Relaxed structures: P42/mnm Ti2N(111) on Pnma Sb2S3(100)

4 cells of Ti2N(111) on 3 of Sb2S3(100), with [10-1] along [010]; the film is strained by +3.4% and −3.0% in the plane and +0.1% along its normal. The learned potential PET-MAD placed the film on the substrate, for up to three pairs of terminations. DFT then relaxed up to 6 Å on each side of the interface, with the rest of the substrate held and the rest of the film rigid, and the same atoms of each slab alone.

The interface (48 N, 72 S, 48 Sb and 96 Ti atoms), relaxed in r2SCAN+rVV10:
264
Lattice="-11.5166 0 0 -3.8389 -11.2201 0 0 0 50.4" pbc="T T F"
S -14.405 -9.139 6.894
S -10.566 -9.139 6.894
S -6.727 -9.139 6.894
Sb -12.484 -10.792 7.583
Sb -8.645 -10.792 7.583
Sb -4.806 -10.792 7.583
S -12.484 -6.275 7.634
S -8.645 -6.275 7.634
S -4.806 -6.275 7.634
S -10.561 -1.448 8.71
S -6.722 -1.448 8.71
S -2.883 -1.448 8.71
Sb -10.565 -7.391 8.822
Sb -6.726 -7.391 8.822
Sb -2.887 -7.391 8.822
Sb -12.481 -3.622 9.571
Sb -8.642 -3.622 9.571
Sb -4.803 -3.622 9.571
S -12.481 -9.914 9.854
S -8.642 -9.914 9.854
S -4.803 -9.914 9.854
S -10.562 -4.971 10.605
S -6.724 -4.971 10.605
S -2.885 -4.971 10.605
Sb -10.568 -0.419 10.946
Sb -6.729 -0.419 10.946
Sb -2.89 -0.419 10.946
S -8.643 -2.197 11.622
S -4.805 -2.197 11.622
S -0.966 -2.197 11.622
S -10.557 -7.751 12.624
S -6.718 -7.751 12.624
S -2.879 -7.751 12.624
Sb -12.476 -5.997 13.276
Sb -8.637 -5.997 13.276
Sb -4.799 -5.997 13.276
S -12.476 -10.539 13.548
S -8.637 -10.539 13.548
S -4.799 -10.539 13.548
S -10.557 -4.241 14.397
S -6.718 -4.241 14.397
S -2.879 -4.241 14.397
Sb -14.396 -9.272 14.642
Sb -10.557 -9.272 14.642
Sb -6.718 -9.272 14.642
Sb -8.637 -1.948 15.297
Sb -4.799 -1.948 15.297
Sb -0.96 -1.948 15.297
S -12.476 -6.979 15.542
S -8.637 -6.979 15.542
S -4.799 -6.979 15.542
S -10.557 -0.681 16.391
S -6.718 -0.681 16.391
S -2.879 -0.681 16.391
Sb -10.557 -5.224 16.662
Sb -6.718 -5.224 16.662
Sb -2.879 -5.224 16.662
S -12.476 -3.47 17.315
S -8.637 -3.47 17.315
S -4.799 -3.47 17.315
S -14.396 -9.08 18.346
S -10.557 -9.08 18.346
S -6.718 -9.08 18.346
Sb -12.476 -10.834 18.998
Sb -8.637 -10.834 18.998
Sb -4.799 -10.834 18.998
S -12.476 -6.291 19.27
S -8.637 -6.291 19.27
S -4.799 -6.291 19.27
S -10.557 -1.369 20.118
S -6.718 -1.369 20.118
S -2.879 -1.369 20.118
Sb -10.557 -7.558 20.363
Sb -6.718 -7.558 20.363
Sb -2.879 -7.558 20.363
Sb -12.476 -3.662 21.019
Sb -8.637 -3.662 21.019
Sb -4.799 -3.662 21.019
S -12.476 -9.851 21.264
S -8.637 -9.851 21.264
S -4.799 -9.851 21.264
S -10.557 -4.929 22.112
S -6.718 -4.929 22.112
S -2.879 -4.929 22.112
Sb -10.557 -0.387 22.384
Sb -6.718 -0.387 22.384
Sb -2.879 -0.387 22.384
S -8.637 -2.14 23.036
S -4.799 -2.14 23.036
S -0.96 -2.14 23.036
S -6.635 -8.219 24.034
S -10.254 -7.565 24.104
S -2.798 -7.409 24.22
Sb -8.181 -6.373 24.677
S -12.418 -9.959 24.845
Sb -4.421 -5.701 24.965
Sb -12.315 -4.993 25.262
S -8.61 -10.847 25.403
S -4.32 -10.71 25.425
Sb -8.342 -0.88 26.021
S -2.887 -4.055 26.052
S -10.714 -3.198 26.059
Sb -6.728 -9.247 26.288
Sb -14.352 -8.745 26.291
Sb -10.63 -8.483 26.346
S -8.338 -7.25 27.004
S -4.868 -7.144 26.956
S -5.893 -2.875 27.101
S -12.122 -6.65 27.172
Sb -11.106 -1.067 27.197
Sb -5.841 -0.388 27.478
Sb -9.011 -4.742 29.018
Sb -3.465 -5.503 29.18
S -5.535 -9.414 29.495
Sb -5.905 -3.486 29.457
S -2.472 -1.361 29.649
S -8.041 -1.096 29.722
S -9.751 -8.435 29.797
S -13.587 -8.954 29.93
S -11.714 -3.402 30.159
Ti -6.852 -10.729 31.094
Ti -9.654 -2.391 31.107
Ti -12.738 -10.771 31.182
Ti -11.622 -8.025 31.212
Ti -10.658 -5.244 31.154
Ti -3.879 -2.321 31.223
Ti -3.982 -10.095 31.308
Ti -5.69 -7.913 31.266
Ti -4.948 -5.141 31.328
N -12.455 -6.255 31.369
N -6.696 -6.261 31.41
Ti -7.786 -4.566 31.398
Ti -1.968 -4.536 31.399
N -10.63 -0.589 31.387
N -4.832 -0.59 31.398
Ti -9.715 -10.153 31.463
Ti -8.461 -7.34 31.514
Ti -6.586 -1.738 31.528
Ti -0.921 -1.598 31.521
Ti -2.766 -7.303 31.558
N -11.433 -9.631 32.411
N -9.511 -4.011 32.409
N -5.631 -9.574 32.466
N -3.67 -3.995 32.453
Ti -12.358 -6.212 33.442
Ti -10.462 -0.617 33.432
Ti -4.686 -0.6 33.44
Ti -7.336 -9.104 33.477
Ti -6.63 -6.192 33.471
Ti -11.149 -3.484 33.538
Ti -5.361 -3.461 33.545
Ti -13.048 -9.085 33.567
N -8.42 -7.387 33.58
N -2.632 -7.376 33.607
Ti -9.452 -5.646 33.645
N -6.489 -1.775 33.598
N -0.722 -1.759 33.583
Ti -3.684 -5.641 33.704
Ti -8.264 -2.935 33.738
Ti -7.533 -0.031 33.656
Ti -1.778 -0.016 33.66
Ti -10.188 -8.525 33.769
Ti -4.389 -8.544 33.779
Ti -2.478 -2.923 33.76
N -13.055 -10.77 34.749
N -7.301 -10.742 34.738
N -11.129 -5.143 34.748
N -5.377 -5.136 34.767
Ti -8.289 -7.349 35.659
Ti -2.534 -7.347 35.681
Ti -6.378 -1.74 35.671
Ti -0.619 -1.731 35.664
Ti -14.723 -10.247 35.826
Ti -8.967 -10.247 35.83
Ti -12.801 -4.628 35.83
Ti -7.051 -4.635 35.834
N -8.138 -2.927 35.849
N -10.053 -8.536 35.855
N -4.296 -8.539 35.869
Ti -11.141 -6.832 35.936
Ti -5.385 -6.839 35.939
N -2.372 -2.921 35.863
Ti -9.232 -1.233 35.927
Ti -3.468 -1.226 35.928
Ti -11.808 -9.731 36.072
Ti -6.05 -9.731 36.072
Ti -9.889 -4.121 36.072
Ti -4.13 -4.121 36.072
N -12.802 -6.311 37.01
N -7.044 -6.311 37.01
N -10.883 -0.701 37.01
N -5.125 -0.701 37.01
Ti -9.962 -8.504 37.95
Ti -4.204 -8.504 37.95
Ti -8.042 -2.894 37.95
Ti -2.284 -2.894 37.95
Ti -8.678 -5.797 38.124
Ti -2.919 -5.797 38.124
Ti -6.758 -0.187 38.124
Ti -1 -0.187 38.124
N -11.709 -9.719 38.154
N -5.95 -9.719 38.154
Ti -12.82 -8.029 38.18
Ti -7.061 -8.029 38.18
N -9.789 -4.109 38.154
N -4.031 -4.109 38.154
Ti -10.9 -2.419 38.18
Ti -5.142 -2.419 38.18
Ti -13.455 -10.934 38.358
Ti -7.697 -10.934 38.358
Ti -11.535 -5.324 38.358
Ti -5.777 -5.324 38.358
N -8.704 -7.504 39.28
N -2.946 -7.504 39.28
N -6.785 -1.893 39.28
N -1.027 -1.893 39.28
Ti -11.618 -9.681 40.184
Ti -5.86 -9.681 40.184
Ti -9.699 -4.071 40.184
Ti -3.94 -4.071 40.184
Ti -10.353 -6.974 40.399
Ti -4.595 -6.974 40.399
Ti -8.433 -1.364 40.399
Ti -2.675 -1.364 40.399
N -13.361 -10.884 40.464
N -7.603 -10.884 40.464
Ti -14.462 -9.188 40.492
Ti -8.703 -9.188 40.492
N -11.442 -5.274 40.464
N -5.683 -5.274 40.464
Ti -12.542 -3.578 40.492
Ti -6.784 -3.578 40.492
Ti -13.216 -6.494 40.618
Ti -7.458 -6.494 40.618
Ti -11.297 -0.884 40.618
Ti -5.538 -0.884 40.618
N -10.397 -8.691 41.57
N -4.639 -8.691 41.57
N -8.478 -3.081 41.57
N -2.72 -3.081 41.57
Ti -13.32 -10.911 42.555
Ti -7.562 -10.911 42.555
Ti -12.082 -8.18 42.598
Ti -6.323 -8.18 42.598
Ti -11.401 -5.301 42.555
Ti -5.642 -5.301 42.555
Ti -10.162 -2.57 42.598
Ti -4.404 -2.57 42.598
Ti -10.418 -10.396 42.674
Ti -4.66 -10.396 42.674
Ti -8.499 -4.786 42.674
Ti -2.74 -4.786 42.674
Ti -9.102 -7.614 42.758
Ti -3.343 -7.614 42.758
N -13.182 -6.484 42.832
N -7.424 -6.484 42.832
Ti -7.182 -2.004 42.758
Ti -1.424 -2.004 42.758
N -11.262 -0.874 42.832
N -5.504 -0.874 42.832
N -12.041 -9.864 43.545
N -6.282 -9.864 43.545
N -10.121 -4.254 43.545
N -4.363 -4.254 43.545

The strained slab of P42/mnm Ti2N(111) alone (48 N and 96 Ti atoms), relaxed in r2SCAN+rVV10:
144
Lattice="-11.5166 0 0 -3.8389 -11.2201 0 0 0 25.6" pbc="T T F"
N -12.498 -6.138 6.599
N -6.74 -6.138 6.599
N -10.579 -0.527 6.599
N -4.82 -0.528 6.599
Ti -12.683 -10.59 6.659
Ti -6.924 -10.59 6.659
Ti -10.763 -4.98 6.659
Ti -5.005 -4.98 6.659
Ti -11.497 -7.856 6.775
Ti -5.739 -7.856 6.775
Ti -9.577 -2.246 6.775
Ti -3.819 -2.246 6.775
Ti -9.785 -10.104 6.867
Ti -4.026 -10.104 6.866
Ti -7.865 -4.494 6.867
Ti -2.107 -4.495 6.867
Ti -8.506 -7.279 7.007
Ti -2.747 -7.279 7.007
Ti -6.586 -1.669 7.007
Ti -0.828 -1.669 7.007
N -11.436 -9.535 7.886
N -5.678 -9.535 7.886
N -9.517 -3.925 7.886
N -3.758 -3.925 7.886
Ti -12.419 -6.098 8.819
Ti -6.66 -6.098 8.819
Ti -10.499 -0.488 8.819
Ti -4.741 -0.488 8.819
Ti -13.091 -9.006 8.965
Ti -7.333 -9.006 8.965
N -8.449 -7.32 9.034
N -2.691 -7.32 9.034
Ti -11.172 -3.396 8.965
Ti -5.414 -3.396 8.965
N -6.53 -1.71 9.034
N -0.772 -1.71 9.034
Ti -11.43 -11.207 9.066
Ti -5.671 -11.207 9.066
Ti -9.51 -5.597 9.066
Ti -3.752 -5.597 9.066
Ti -10.196 -8.509 9.213
Ti -4.437 -8.509 9.213
Ti -8.276 -2.898 9.213
Ti -2.518 -2.898 9.213
N -13.101 -10.702 10.179
N -7.343 -10.702 10.179
N -11.182 -5.092 10.179
N -5.423 -5.092 10.179
Ti -8.339 -7.287 11.095
Ti -2.58 -7.287 11.095
Ti -6.419 -1.676 11.095
Ti -0.661 -1.677 11.095
Ti -14.755 -10.193 11.263
Ti -8.997 -10.193 11.263
N -10.091 -8.486 11.303
N -4.333 -8.486 11.303
Ti -11.195 -6.793 11.346
Ti -5.437 -6.793 11.346
Ti -12.836 -4.583 11.263
Ti -7.078 -4.583 11.263
N -8.172 -2.875 11.303
N -2.413 -2.875 11.303
Ti -9.276 -1.183 11.346
Ti -3.518 -1.183 11.346
Ti -11.845 -9.687 11.498
Ti -6.087 -9.687 11.498
Ti -9.925 -4.076 11.498
Ti -4.167 -4.076 11.498
N -12.839 -6.266 12.436
N -7.081 -6.266 12.436
N -10.92 -0.656 12.436
N -5.162 -0.656 12.436
Ti -9.999 -8.46 13.376
Ti -4.24 -8.46 13.376
Ti -8.079 -2.85 13.376
Ti -2.321 -2.85 13.376
Ti -8.714 -5.753 13.55
Ti -2.956 -5.753 13.55
Ti -6.795 -0.143 13.55
Ti -1.037 -0.143 13.55
N -11.745 -9.674 13.58
N -5.987 -9.674 13.58
Ti -12.857 -7.984 13.606
Ti -7.098 -7.984 13.606
N -9.826 -4.064 13.58
N -4.068 -4.064 13.58
Ti -10.937 -2.374 13.606
Ti -5.179 -2.374 13.606
Ti -13.492 -10.89 13.784
Ti -7.733 -10.89 13.784
Ti -11.572 -5.28 13.784
Ti -5.814 -5.28 13.784
N -8.741 -7.459 14.706
N -2.983 -7.459 14.706
N -6.822 -1.849 14.706
N -1.063 -1.849 14.706
Ti -11.655 -9.637 15.611
Ti -5.896 -9.637 15.611
Ti -9.735 -4.027 15.611
Ti -3.977 -4.027 15.611
Ti -10.39 -6.93 15.825
Ti -4.631 -6.93 15.825
Ti -8.47 -1.319 15.825
Ti -2.712 -1.319 15.825
N -13.398 -10.84 15.89
N -7.64 -10.84 15.89
Ti -14.498 -9.143 15.918
Ti -8.74 -9.143 15.918
N -11.479 -5.229 15.89
N -5.72 -5.229 15.89
Ti -12.579 -3.533 15.918
Ti -6.821 -3.533 15.918
Ti -13.253 -6.45 16.044
Ti -7.495 -6.45 16.044
Ti -11.334 -0.84 16.044
Ti -5.575 -0.84 16.044
N -10.434 -8.647 16.997
N -4.676 -8.647 16.997
N -8.515 -3.037 16.997
N -2.757 -3.037 16.997
Ti -13.357 -10.867 17.981
Ti -7.598 -10.867 17.981
Ti -12.118 -8.136 18.024
Ti -6.36 -8.136 18.024
Ti -11.437 -5.256 17.981
Ti -5.679 -5.256 17.981
Ti -10.199 -2.526 18.024
Ti -4.441 -2.526 18.024
Ti -10.455 -10.352 18.1
Ti -4.697 -10.352 18.1
Ti -8.536 -4.742 18.1
Ti -2.777 -4.742 18.1
Ti -9.139 -7.569 18.184
Ti -3.38 -7.569 18.184
Ti -7.219 -1.959 18.184
Ti -1.461 -1.959 18.184
N -13.219 -6.44 18.258
N -7.46 -6.44 18.258
N -11.299 -0.83 18.258
N -5.541 -0.83 18.258
N -12.077 -9.82 18.971
N -6.319 -9.82 18.971
N -10.158 -4.21 18.971
N -4.4 -4.21 18.971

The interface (48 N, 72 S, 48 Sb and 96 Ti atoms), relaxed in r2SCAN+rVV10:
264
Lattice="-11.5166 0 0 -3.8389 -11.2201 0 0 0 50.4" pbc="T T F"
S -14.405 -9.139 7.455
S -10.566 -9.139 7.455
S -6.727 -9.139 7.455
Sb -12.484 -10.792 8.145
Sb -8.645 -10.792 8.145
Sb -4.806 -10.792 8.145
S -12.484 -6.275 8.196
S -8.645 -6.275 8.196
S -4.806 -6.275 8.196
S -10.561 -1.448 9.272
S -6.722 -1.448 9.272
S -2.883 -1.448 9.272
Sb -10.565 -7.391 9.383
Sb -6.726 -7.391 9.383
Sb -2.887 -7.391 9.383
Sb -12.481 -3.622 10.133
Sb -8.642 -3.622 10.133
Sb -4.803 -3.622 10.133
S -12.481 -9.914 10.415
S -8.642 -9.914 10.415
S -4.803 -9.914 10.415
S -10.562 -4.971 11.167
S -6.724 -4.971 11.167
S -2.885 -4.971 11.167
Sb -10.568 -0.419 11.508
Sb -6.729 -0.419 11.508
Sb -2.89 -0.419 11.508
S -8.643 -2.197 12.183
S -4.805 -2.197 12.183
S -0.966 -2.197 12.183
S -10.557 -7.751 13.185
S -6.718 -7.751 13.185
S -2.879 -7.751 13.185
Sb -12.476 -5.997 13.838
Sb -8.637 -5.997 13.838
Sb -4.799 -5.997 13.838
S -12.476 -10.539 14.109
S -8.637 -10.539 14.109
S -4.799 -10.539 14.109
S -10.557 -4.241 14.958
S -6.718 -4.241 14.958
S -2.879 -4.241 14.958
Sb -14.396 -9.272 15.203
Sb -10.557 -9.272 15.203
Sb -6.718 -9.272 15.203
Sb -8.637 -1.948 15.859
Sb -4.799 -1.948 15.859
Sb -0.96 -1.948 15.859
S -12.476 -6.979 16.104
S -8.637 -6.979 16.104
S -4.799 -6.979 16.104
S -10.557 -0.681 16.952
S -6.718 -0.681 16.952
S -2.879 -0.681 16.952
Sb -10.557 -5.224 17.224
Sb -6.718 -5.224 17.224
Sb -2.879 -5.224 17.224
S -12.476 -3.47 17.876
S -8.637 -3.47 17.876
S -4.799 -3.47 17.876
S -14.396 -9.08 18.907
S -10.557 -9.08 18.907
S -6.718 -9.08 18.907
Sb -12.476 -10.834 19.559
Sb -8.637 -10.834 19.559
Sb -4.799 -10.834 19.559
S -12.476 -6.291 19.831
S -8.637 -6.291 19.831
S -4.799 -6.291 19.831
S -10.557 -1.369 20.68
S -6.718 -1.369 20.68
S -2.879 -1.369 20.68
Sb -10.557 -7.558 20.924
Sb -6.718 -7.558 20.924
Sb -2.879 -7.558 20.924
Sb -12.476 -3.662 21.58
Sb -8.637 -3.662 21.58
Sb -4.799 -3.662 21.58
S -12.476 -9.851 21.825
S -8.637 -9.851 21.825
S -4.799 -9.851 21.825
S -10.557 -4.929 22.674
S -6.718 -4.929 22.674
S -2.879 -4.929 22.674
Sb -10.557 -0.387 22.945
Sb -6.718 -0.387 22.945
Sb -2.879 -0.387 22.945
S -8.637 -2.14 23.598
S -4.799 -2.14 23.598
S -0.96 -2.14 23.598
S -6.333 -8.015 24.634
S -14.188 -7.943 24.636
S -10.42 -7.791 24.563
Sb -4.408 -6.267 25.272
Sb -12.048 -5.866 25.315
Sb -8.396 -5.803 25.307
S -12.267 -10.735 25.644
S -4.496 -10.909 25.846
S -8.568 -10.747 25.877
S -10.23 -4.384 26.222
S -6.564 -4.356 26.451
Sb -10.504 -9.176 26.598
S -2.673 -4.346 26.566
Sb -14.152 -9.418 26.681
Sb -6.482 -9.147 26.767
Sb -7.513 -2.291 27.176
S -8.35 -7.374 27.351
S -4.59 -7.163 27.615
S -12.215 -7.106 27.551
Sb -11.449 -1.444 27.594
Sb -4.839 -1.201 27.805
Sb -2.566 -5.75 28.484
Sb -8.745 -5.559 29.065
S -10.081 -10.895 29.291
Sb -11.303 -3.968 29.468
S -0.824 -0.346 29.7
S -12.908 -9.8 29.785
S -4.618 -3.554 29.798
S -7.116 -9.242 29.99
S -7.571 -2.574 30.027
N -3.625 -8.417 30.598
N -1.494 -3.185 30.659
Ti -8.112 -0.311 31.062
Ti -11.443 -8.603 31.22
Ti -6.348 -11.012 31.336
Ti -14.786 -10.344 31.348
Ti -7.426 -4.893 31.319
Ti -9.159 -10.329 31.411
Ti -5.242 -8.261 31.364
N -9.641 -8.141 31.418
N -12.081 -6.721 31.416
N -6.141 -6.499 31.392
Ti -10.173 -6.069 31.394
Ti -9.421 -2.893 31.351
Ti -3.128 -2.638 31.41
Ti -4.608 -5.199 31.462
N -9.961 -0.962 31.547
N -4.214 -0.883 31.524
Ti -12.928 -4.895 31.631
Ti -11.828 -1.937 31.578
Ti -13.854 -7.626 31.715
Ti -7.833 -7.647 31.684
Ti -5.834 -2.199 31.695
N -11.004 -10.139 32.447
N -5.053 -9.92 32.543
N -9.036 -4.455 32.52
N -6.073 -4.221 32.545
N -3.127 -4.278 32.625
Ti -6.103 -6.322 33.533
Ti -9.929 -0.99 33.549
Ti -12.56 -9.447 33.642
Ti -11.887 -6.604 33.591
Ti -10.649 -3.857 33.64
Ti -4.129 -0.837 33.567
Ti -6.703 -9.358 33.734
Ti -9.675 -8.817 33.74
N -7.817 -7.673 33.738
N -11.712 -2.098 33.702
N -13.661 -7.731 33.766
Ti -3.153 -5.958 33.815
Ti -4.694 -3.673 33.841
Ti -7.6 -3.371 33.835
N -5.864 -1.991 33.779
Ti -7.017 -0.397 33.756
Ti -1.258 -0.373 33.766
Ti -3.859 -8.919 33.949
Ti -8.917 -5.973 33.857
Ti -1.913 -3.261 33.991
N -12.51 -11.118 34.853
N -6.735 -11.071 34.892
N -10.61 -5.494 34.888
N -4.816 -5.466 34.901
Ti -13.515 -7.679 35.819
Ti -7.765 -7.673 35.812
Ti -11.581 -2.056 35.808
Ti -5.843 -2.053 35.833
Ti -14.151 -10.562 35.985
Ti -8.392 -10.562 35.985
N -9.504 -8.873 36.015
N -3.746 -8.873 36.015
Ti -10.615 -7.183 36.041
Ti -4.857 -7.183 36.041
Ti -12.231 -4.952 35.985
Ti -6.473 -4.952 35.985
N -7.585 -3.263 36.015
N -1.826 -3.263 36.015
Ti -8.696 -1.573 36.041
Ti -2.937 -1.573 36.041
Ti -11.25 -10.089 36.219
Ti -5.492 -10.089 36.219
Ti -9.331 -4.479 36.219
Ti -3.572 -4.479 36.219
N -12.245 -6.669 37.157
N -6.486 -6.669 37.157
N -10.325 -1.059 37.157
N -4.567 -1.059 37.157
Ti -9.404 -8.862 38.098
Ti -3.646 -8.862 38.098
Ti -7.485 -3.252 38.098
Ti -1.726 -3.252 38.098
N -11.151 -10.077 38.301
N -5.393 -10.077 38.301
Ti -12.262 -8.387 38.328
Ti -6.504 -8.387 38.328
Ti -8.12 -6.155 38.271
Ti -2.362 -6.155 38.271
N -9.231 -4.467 38.301
N -3.473 -4.467 38.301
Ti -10.342 -2.777 38.328
Ti -4.584 -2.777 38.328
Ti -6.2 -0.545 38.271
Ti -0.442 -0.545 38.271
Ti -10.999 -5.662 38.505
Ti -5.24 -5.662 38.505
Ti -9.079 -0.051 38.505
Ti -3.321 -0.051 38.505
N -13.908 -7.855 39.426
N -8.149 -7.855 39.426
N -11.988 -2.245 39.426
N -6.23 -2.245 39.426
Ti -11.055 -10.062 40.381
Ti -5.296 -10.062 40.381
Ti -9.135 -4.452 40.381
Ti -3.377 -4.452 40.381
Ti -9.832 -7.348 40.501
Ti -4.073 -7.348 40.501
Ti -7.912 -1.738 40.501
Ti -2.154 -1.738 40.501
Ti -13.901 -9.517 40.65
Ti -8.143 -9.517 40.65
N -10.884 -5.618 40.581
N -5.125 -5.618 40.581
Ti -11.981 -3.907 40.65
Ti -6.223 -3.907 40.65
N -8.964 -0.008 40.581
N -3.206 -0.008 40.581
Ti -12.675 -6.808 40.75
Ti -6.916 -6.808 40.75
Ti -10.755 -1.198 40.75
Ti -4.997 -1.198 40.75
N -9.839 -9.009 41.709
N -4.081 -9.009 41.709
N -7.92 -3.399 41.709
N -2.162 -3.399 41.709
Ti -10.834 -5.675 42.62
Ti -5.075 -5.675 42.62
Ti -8.914 -0.065 42.62
Ti -3.156 -0.065 42.62
Ti -11.541 -8.451 42.686
Ti -5.782 -8.451 42.686
Ti -9.621 -2.841 42.686
Ti -3.863 -2.841 42.686
Ti -9.75 -10.669 42.837
Ti -3.991 -10.669 42.837
Ti -7.83 -5.059 42.837
Ti -2.072 -5.059 42.837
Ti -8.615 -7.876 42.926
Ti -2.856 -7.876 42.926
Ti -6.695 -2.266 42.926
Ti -0.937 -2.266 42.926
N -12.603 -6.783 42.98
N -6.845 -6.783 42.98
N -10.684 -1.173 42.98
N -4.925 -1.173 42.98

The strained slab of P42/mnm Ti2N(111) alone (48 N and 96 Ti atoms), relaxed in r2SCAN+rVV10:
144
Lattice="-11.5166 0 0 -3.8389 -11.2201 0 0 0 25.6" pbc="T T F"
N -3.4 -8.747 6.647
N -1.492 -3.148 6.678
N -6.225 -6.623 7.241
N -9.157 -6.609 7.259
N -12.013 -6.465 7.309
Ti -10.425 -5.173 7.296
N -9.987 -0.872 7.314
N -4.269 -0.923 7.322
Ti -12.153 -10.879 7.376
Ti -6.442 -10.879 7.411
Ti -7.606 -5.128 7.382
Ti -4.741 -5.109 7.446
Ti -14.972 -10.451 7.541
Ti -5.025 -8.162 7.504
Ti -1.67 -4.865 7.529
Ti -8.951 -2.555 7.524
Ti -3.167 -2.568 7.465
Ti -9.263 -10.546 7.577
Ti -10.689 -7.982 7.605
Ti -13.625 -7.753 7.625
Ti -11.712 -2.11 7.621
Ti -7.813 -7.909 7.684
Ti -5.936 -2.246 7.729
N -6.166 -4.322 8.521
N -10.871 -9.873 8.56
N -5.075 -9.901 8.595
N -9.023 -4.284 8.566
N -3.227 -4.29 8.601
Ti -11.917 -6.467 9.546
Ti -6.17 -6.376 9.52
Ti -9.933 -0.867 9.527
Ti -4.185 -0.84 9.539
Ti -9.083 -6.13 9.596
Ti -12.497 -9.406 9.697
N -7.856 -7.753 9.733
N -13.634 -7.732 9.702
Ti -3.246 -6.047 9.719
Ti -10.583 -3.779 9.727
N -11.711 -2.11 9.707
Ti -7.054 -0.417 9.724
Ti -1.279 -0.418 9.746
Ti -6.69 -9.39 9.761
Ti -4.741 -3.707 9.83
Ti -7.579 -3.467 9.846
N -5.92 -2.049 9.793
Ti -9.588 -8.999 9.948
Ti -3.834 -8.951 9.998
Ti -1.917 -3.338 9.991
N -12.515 -11.125 10.888
N -6.751 -11.122 10.904
N -10.6 -5.517 10.875
N -4.832 -5.509 10.899
Ti -13.517 -7.684 11.808
Ti -7.778 -7.667 11.797
Ti -11.595 -2.075 11.813
Ti -5.86 -2.077 11.835
Ti -14.156 -10.601 11.988
Ti -8.398 -10.601 11.988
N -9.509 -8.913 12.018
N -3.751 -8.913 12.018
Ti -10.62 -7.223 12.044
Ti -4.862 -7.223 12.044
Ti -12.236 -4.991 11.988
Ti -6.478 -4.991 11.988
N -7.59 -3.303 12.018
N -1.831 -3.303 12.018
Ti -8.701 -1.613 12.044
Ti -2.942 -1.613 12.044
Ti -11.255 -10.128 12.222
Ti -5.497 -10.128 12.222
Ti -9.336 -4.518 12.222
Ti -3.578 -4.518 12.222
N -12.25 -6.708 13.16
N -6.491 -6.708 13.16
N -10.33 -1.098 13.16
N -4.572 -1.098 13.16
Ti -9.409 -8.901 14.101
Ti -3.651 -8.901 14.101
Ti -7.49 -3.291 14.101
Ti -1.731 -3.291 14.101
N -11.156 -10.116 14.304
N -5.398 -10.116 14.304
Ti -12.267 -8.426 14.331
Ti -6.509 -8.426 14.331
Ti -8.125 -6.194 14.274
Ti -2.367 -6.194 14.274
N -9.236 -4.506 14.304
N -3.478 -4.506 14.304
Ti -10.348 -2.816 14.331
Ti -4.589 -2.816 14.331
Ti -6.206 -0.584 14.274
Ti -0.447 -0.584 14.274
Ti -11.004 -5.701 14.508
Ti -5.245 -5.701 14.508
Ti -9.084 -0.091 14.508
Ti -3.326 -0.091 14.508
N -13.913 -7.894 15.429
N -8.155 -7.894 15.429
N -11.994 -2.284 15.429
N -6.235 -2.284 15.429
Ti -11.06 -10.101 16.384
Ti -5.301 -10.101 16.384
Ti -9.14 -4.491 16.384
Ti -3.382 -4.491 16.384
Ti -9.837 -7.387 16.504
Ti -4.079 -7.387 16.504
Ti -7.917 -1.777 16.504
Ti -2.159 -1.777 16.504
N -10.889 -5.657 16.583
N -5.13 -5.657 16.583
N -8.969 -0.047 16.583
N -3.211 -0.047 16.583
Ti -13.906 -9.556 16.652
Ti -8.148 -9.556 16.652
Ti -11.987 -3.947 16.652
Ti -6.228 -3.947 16.652
Ti -12.68 -6.847 16.753
Ti -6.921 -6.847 16.753
Ti -10.76 -1.237 16.753
Ti -5.002 -1.237 16.753
N -9.844 -9.048 17.712
N -4.086 -9.048 17.712
N -7.925 -3.438 17.712
N -2.167 -3.438 17.712
Ti -10.839 -5.714 18.623
Ti -5.081 -5.714 18.623
Ti -8.919 -0.104 18.623
Ti -3.161 -0.104 18.623
Ti -11.546 -8.49 18.689
Ti -5.787 -8.49 18.689
Ti -9.626 -2.88 18.689
Ti -3.868 -2.88 18.689
Ti -9.755 -10.709 18.84
Ti -3.996 -10.709 18.84
Ti -7.835 -5.098 18.84
Ti -2.077 -5.098 18.84
Ti -8.62 -7.915 18.929
Ti -2.861 -7.915 18.929
Ti -6.7 -2.305 18.929
Ti -0.942 -2.305 18.929
N -12.608 -6.822 18.983
N -6.85 -6.822 18.983
N -10.689 -1.212 18.983
N -4.93 -1.212 18.983
